Relaxed surfaces of SiCGa3N3 (Pmn21)

Miller indices refer to the conventional cell with roughly a = 3.1 Å, b = 10.9 Å, c = 5.1 Å. A slab's termination, or an adsorbate's site, needn't be the most stable one. Unless it was free, the lattice is the bulk crystal's, which may come from another functional.

A (120) slab (8 C, 24 Ga, 24 N and 8 Si atoms), relaxed in r2SCAN+rVV10:
64
Lattice="5.1426 0 0 0 12.5983 0 0 0 23.1402" pbc="T T F"
N 0.603 7.471 7.023
N 0.603 10.66 7.04
N 0.635 1.262 7.115
C 0.81 4.209 7.139
Ga 2.396 7.44 7.235
Ga 2.462 1.258 7.306
Ga 2.398 10.632 7.266
Si 2.506 4.29 7.375
Ga 0.042 5.845 7.791
Ga 5.135 9.059 7.817
Ga 5.139 12.244 7.839
Si 0.128 2.718 7.915
N 3.211 5.823 7.855
N 3.197 9.026 7.882
N 3.202 12.211 7.893
C 3.39 2.824 8.022
C 0.768 2.638 9.735
Si 2.641 2.742 9.813
N 0.589 5.902 9.759
Ga 2.514 5.865 9.785
Ga 2.524 9.045 9.78
N 0.593 9.076 9.751
N 0.599 12.285 9.792
Ga 2.579 12.269 9.82
N 3.175 4.244 10.624
Ga 0.031 4.261 10.616
N 3.171 7.447 10.642
Ga 5.115 7.479 10.637
N 3.174 10.624 10.639
Ga 5.119 10.661 10.639
Si 0.092 1.169 10.656
C 3.348 1.274 10.724
C 0.776 1.076 12.417
Si 2.663 1.181 12.484
N 0.603 4.325 12.502
Ga 2.548 4.288 12.502
N 0.599 7.501 12.498
Ga 2.544 7.469 12.503
N 0.603 10.704 12.516
Ga 2.603 10.687 12.524
Ga 0.008 2.68 13.32
N 3.17 2.664 13.348
Si 0.07 12.207 13.327
N 3.164 5.873 13.389
Ga 5.096 5.904 13.36
N 3.16 9.047 13.382
Ga 5.086 9.083 13.355
C 3.34 12.31 13.405
C 0.819 12.125 15.118
N 0.63 2.738 15.248
Si 2.699 12.23 15.225
Ga 2.568 2.705 15.301
N 0.626 5.923 15.259
Ga 2.563 5.889 15.323
N 0.639 9.126 15.285
Ga 2.613 9.103 15.349
Ga 5.034 1.092 15.835
Si 5.078 10.658 15.766
Ga 4.969 4.316 15.874
Ga 4.967 7.508 15.906
N 3.207 1.088 16.025
C 3.381 10.74 16.002
N 3.175 4.288 16.1
N 3.174 7.478 16.117

A (010) slab (2 C, 6 Ga, 6 N and 2 Si atoms), relaxed in r2SCAN+rVV10 with the first 8 atoms held:
16
Lattice="3.1415 0 0 0 5.1426 0 0 0 23.0785" pbc="T T F"
N 1.571 3.161 9.739
Ga 1.571 5.103 9.783
Ga 0 2.584 10.733
N 0 0.592 10.751
Si 0 0.077 12.472
C 0 3.336 12.593
C 1.571 0.765 13.254
Si 1.571 2.649 13.375
N 0 3.167 6.985
Ga 0 4.952 7.247
Ga 1.571 2.569 7.832
N 1.571 0.63 7.917
N 1.571 3.187 15.13
Ga 1.571 0.031 15.207
Ga 0 2.366 15.84
N 0 0.579 16.122

A (110) slab (8 C, 24 Ga, 24 N and 8 Si atoms), relaxed in r2SCAN+rVV10:
64
Lattice="5.1426 0 0 0 11.3627 0 0 0 25.7181" pbc="T T F"
N 0.642 9.343 6.969
Ga 2.483 9.428 7.151
C 3.396 11.031 7.583
N 0.601 6.173 7.681
Si 5.098 10.696 7.726
Ga 2.399 6.209 7.914
N 3.184 7.901 8.11
Ga 5.123 7.892 8.065
N 0.609 3.06 8.471
Ga 2.413 3.078 8.66
Ga 5.135 4.8 8.828
N 3.195 4.791 8.893
Si 2.676 0.042 9.229
C 0.798 11.295 9.238
Ga 0.028 1.722 9.667
N 3.19 1.689 9.714
N 0.593 8.431 9.953
Ga 2.585 8.428 9.98
Si 0.086 10.063 10.499
C 3.344 10.199 10.536
N 0.593 5.283 10.702
Ga 2.528 5.259 10.736
N 3.171 7.014 11.173
Ga 5.121 7.043 11.171
N 0.596 2.186 11.508
Ga 2.532 2.15 11.518
N 3.171 3.915 11.965
Ga 5.118 3.948 11.957
C 0.775 10.391 12.211
Si 2.657 10.503 12.251
Ga 0.019 0.809 12.737
N 3.17 0.79 12.746
N 0.599 7.533 12.972
Ga 2.591 7.513 12.981
Si 0.085 9.183 13.467
C 3.346 9.294 13.507
N 0.6 4.407 13.753
Ga 2.547 4.375 13.761
N 3.168 6.136 14.21
Ga 5.103 6.173 14.2
N 0.6 1.309 14.545
Ga 2.55 1.279 14.547
N 3.164 3.04 15.016
Ga 5.099 3.064 14.982
C 0.773 9.487 15.182
Si 2.657 9.622 15.219
Ga 0.014 11.257 15.738
N 3.164 11.255 15.765
N 0.618 6.634 16.004
Ga 2.599 6.601 16.051
Si 0.105 8.28 16.489
C 3.37 8.391 16.48
N 0.624 3.531 16.825
Ga 2.563 3.522 16.89
Ga 4.984 5.245 17.058
N 3.18 5.263 17.247
N 0.613 0.421 17.608
Ga 2.552 0.431 17.653
Ga 4.97 2.114 17.804
N 3.173 2.15 18.037
Si 2.526 8.989 17.992
C 0.825 8.655 18.135
Ga 5.054 10.257 18.567
N 3.213 10.343 18.749

A (100) slab (8 C, 24 Ga, 24 N and 8 Si atoms), relaxed in r2SCAN+rVV10:
64
Lattice="5.1426 0 0 0 10.9198 0 0 0 24.9352" pbc="T T F"
N 0.624 5.959 6.927
N 3.2 7.785 6.931
N 3.215 2.163 6.971
C 0.824 0.366 7.065
Ga 5.064 2.035 7.125
Ga 2.434 6.122 7.135
Ga 5.012 7.637 7.117
Si 2.526 0.642 7.289
N 0.595 3.205 8.5
Ga 2.534 3.178 8.466
N 3.174 4.985 8.497
Ga 5.114 5.015 8.459
N 0.615 8.74 8.528
Ga 2.598 8.736 8.483
Si 0.108 10.454 8.538
C 3.371 10.565 8.577
C 0.769 0.328 10.136
Si 2.651 0.462 10.142
Ga 0.018 2.198 10.11
N 3.162 2.191 10.093
N 0.592 5.941 10.096
Ga 2.536 5.921 10.115
N 3.166 7.741 10.105
Ga 5.109 7.77 10.122
Ga 2.537 3.148 11.669
N 0.595 3.187 11.675
N 3.166 4.972 11.679
Ga 5.109 5.007 11.671
N 0.597 8.739 11.689
Ga 2.59 8.722 11.678
Si 0.084 10.464 11.689
C 3.344 10.583 11.687
C 0.772 0.336 13.248
Si 2.655 0.455 13.246
N 3.168 2.181 13.246
Ga 0.018 2.198 13.257
N 0.595 5.948 13.256
Ga 2.538 5.913 13.264
N 3.166 7.733 13.26
Ga 5.108 7.772 13.267
N 0.595 3.179 14.83
Ga 2.538 3.15 14.813
N 3.164 4.979 14.839
Ga 5.107 4.999 14.82
N 0.59 8.729 14.842
Ga 2.589 8.722 14.825
Si 0.08 10.457 14.793
C 3.34 10.592 14.799
C 0.799 0.355 16.358
Si 2.679 0.466 16.398
N 3.186 2.18 16.408
N 0.603 5.934 16.438
N 3.166 7.715 16.435
Ga 0.027 2.184 16.452
Ga 2.543 5.905 16.476
Ga 5.105 7.742 16.469
Si 5.097 10.277 17.646
Ga 2.441 3.283 17.818
Ga 5.006 4.798 17.8
Ga 2.493 8.885 17.81
C 3.395 10.553 17.87
N 0.628 3.135 18.004
N 3.195 4.961 18.008
N 0.644 8.757 17.964

A (160) slab (14 C, 42 Ga, 42 N and 14 Si atoms), relaxed in r2SCAN+rVV10:
112
Lattice="5.1426 0 0 0 21.7835 0 0 0 23.6035" pbc="T T F"
N 0.615 1.597 6.989
N 3.18 5.236 6.98
N 3.17 10.651 7.039
N 3.188 21.508 6.98
N 0.616 7.118 7.069
C 0.834 17.747 7.074
Ga 2.425 1.399 7.183
Ga 4.983 5.444 7.225
Ga 2.429 6.912 7.241
N 0.643 12.525 7.219
Ga 4.994 21.707 7.202
Ga 4.972 10.862 7.312
C 3.429 16.085 7.314
Ga 2.491 12.363 7.358
Si 0.037 16.193 7.391
Si 2.538 17.615 7.379
Ga 5.115 2.517 8.538
Ga 2.546 4.314 8.538
Ga 0.02 18.78 8.532
Ga 2.539 20.595 8.524
N 3.176 2.493 8.563
N 0.604 4.339 8.604
N 3.182 7.966 8.633
Ga 5.119 7.996 8.634
C 0.806 15.07 8.629
N 3.184 18.757 8.552
N 0.602 20.621 8.599
N 0.607 9.818 8.747
Ga 2.592 9.8 8.682
Si 0.107 13.347 8.681
Si 2.681 15.126 8.697
C 3.367 13.398 8.81
N 0.593 1.602 10.181
Ga 2.538 1.569 10.176
N 3.168 5.211 10.164
Ga 5.11 5.246 10.221
C 0.774 12.403 10.193
N 3.17 16.02 10.21
Ga 0.019 16.054 10.231
N 0.591 17.921 10.24
Ga 2.532 17.873 10.235
N 3.16 21.505 10.163
Ga 5.104 21.544 10.203
N 0.6 7.091 10.286
Ga 2.592 7.069 10.28
Si 0.089 10.657 10.273
Si 2.657 12.443 10.295
C 3.345 10.699 10.354
N 3.172 2.484 11.74
C 0.777 9.678 11.715
Ga 5.114 2.508 11.766
Ga 2.598 4.344 11.806
N 0.606 4.352 11.828
Si 0.09 7.932 11.791
Si 2.661 9.737 11.813
Ga 0.027 13.324 11.798
N 3.178 13.317 11.776
Ga 2.542 15.16 11.837
N 3.168 18.797 11.797
Ga 5.113 18.816 11.823
Ga 2.542 20.637 11.781
N 0.597 20.655 11.807
C 3.349 7.991 11.888
N 0.601 15.185 11.864
C 0.773 6.969 13.249
Si 0.086 5.225 13.309
Si 2.66 7.012 13.331
Ga 0.021 10.6 13.324
N 3.172 10.578 13.317
N 0.598 1.648 13.393
Ga 2.59 1.614 13.372
C 3.345 5.265 13.411
Ga 2.538 12.423 13.383
N 0.596 12.458 13.439
N 3.164 16.066 13.422
Ga 5.11 16.1 13.427
N 0.589 17.947 13.441
Ga 2.533 17.908 13.401
N 3.162 21.532 13.363
Ga 5.103 21.58 13.368
C 0.796 4.271 14.794
Si 0.11 2.542 14.906
Si 2.678 4.321 14.923
Ga 0.02 7.869 14.922
N 3.178 7.851 14.856
C 3.378 2.598 14.975
N 0.611 9.702 14.97
Ga 2.547 9.673 14.969
N 3.175 13.33 14.999
N 0.604 15.176 15.04
N 3.173 18.831 15.005
Ga 5.117 13.355 15.066
Ga 2.543 15.152 15.065
Ga 5.11 18.857 15.08
N 0.613 20.695 15.052
Ga 2.591 20.673 15.071
Si 5.109 0.054 16.225
Si 2.609 1.475 16.212
Ga 5.062 5.306 16.245
C 0.857 1.584 16.289
Ga 2.401 6.806 16.292
N 3.214 5.143 16.385
Ga 5 10.757 16.363
Ga 2.411 12.225 16.378
Ga 4.996 16.27 16.42
Ga 2.423 17.746 16.402
N 3.188 10.551 16.534
C 3.405 21.705 16.53
N 0.599 7.017 16.564
N 0.609 12.432 16.623
N 3.186 16.072 16.615
N 0.617 17.944 16.624

A (120) slab (12 C, 36 Ga, 36 N and 12 Si atoms), relaxed in r2SCAN+rVV10 with the first 32 atoms held:
96
Lattice="5.1426 0 0 0 12.5983 0 0 0 28.5861" pbc="T T F"
C 0.765 1.07 12.416
Si 2.649 1.175 12.476
N 0.59 4.327 12.478
Ga 2.531 4.289 12.456
N 0.59 7.51 12.497
Ga 2.531 7.477 12.478
N 0.592 10.715 12.529
Ga 2.584 10.699 12.52
Ga 0.013 2.682 13.344
N 3.163 2.666 13.334
N 3.161 5.871 13.366
Ga 5.102 5.904 13.385
N 3.161 9.054 13.385
Ga 5.103 9.093 13.407
Si 0.077 12.207 13.387
C 3.336 12.312 13.447
C 0.765 12.102 15.139
Ga 2.531 2.722 15.179
N 0.59 2.761 15.201
N 0.59 5.944 15.22
Ga 2.531 5.911 15.201
Ga 2.584 9.133 15.243
Si 2.649 12.206 15.199
N 0.592 9.149 15.252
Ga 0.013 1.116 16.066
N 3.163 1.1 16.057
N 3.161 4.305 16.089
Ga 5.102 4.338 16.108
N 3.161 7.488 16.108
Ga 5.103 7.526 16.13
Si 0.077 10.64 16.11
C 3.336 10.745 16.17
N 0.598 7.475 7.02
N 0.598 10.661 7.036
N 0.629 1.259 7.109
C 0.805 4.208 7.138
Ga 2.391 7.444 7.23
Ga 2.456 1.254 7.299
Ga 2.392 10.633 7.262
Si 2.501 4.289 7.371
Ga 0.038 5.848 7.787
N 3.206 5.824 7.848
Ga 5.131 9.062 7.821
Ga 5.135 12.242 7.841
Si 0.123 2.714 7.913
N 3.193 9.029 7.884
N 3.196 12.209 7.894
C 3.385 2.819 8.019
C 0.762 2.633 9.731
N 0.583 5.908 9.75
Si 2.634 2.736 9.806
Ga 2.508 5.871 9.772
N 0.587 9.083 9.753
Ga 2.518 9.053 9.778
N 0.592 12.282 9.79
Ga 2.571 12.267 9.817
N 3.171 4.244 10.605
Ga 0.029 4.263 10.607
N 3.168 7.452 10.636
Ga 5.116 7.485 10.644
Si 0.09 1.165 10.662
C 3.343 1.269 10.728
N 3.169 10.629 10.651
Ga 5.12 10.664 10.659
N 0.598 1.186 17.935
Ga 2.548 1.151 17.927
Ga 2.545 4.33 17.942
C 0.772 10.546 17.858
Si 2.661 10.65 17.924
N 0.597 4.363 17.95
N 0.599 7.571 17.981
Ga 2.601 7.552 17.979
N 3.159 2.732 18.833
Ga 5.089 2.762 18.808
N 3.154 5.907 18.836
Ga 5.079 5.944 18.814
Si 0.062 9.079 18.78
Ga 0 12.146 18.769
N 3.164 12.131 18.796
C 3.333 9.182 18.855
C 0.813 8.996 20.568
N 0.621 2.786 20.702
N 0.634 5.991 20.738
Si 2.694 9.101 20.673
N 0.625 12.204 20.692
Ga 2.564 12.171 20.745
Ga 2.56 2.753 20.765
Ga 2.609 5.967 20.799
Si 5.073 7.526 21.215
Ga 4.963 1.182 21.324
Ga 5.027 10.56 21.287
Ga 4.963 4.371 21.356
C 3.376 7.607 21.448
N 3.2 10.556 21.477
N 3.169 1.154 21.55
N 3.169 4.34 21.566
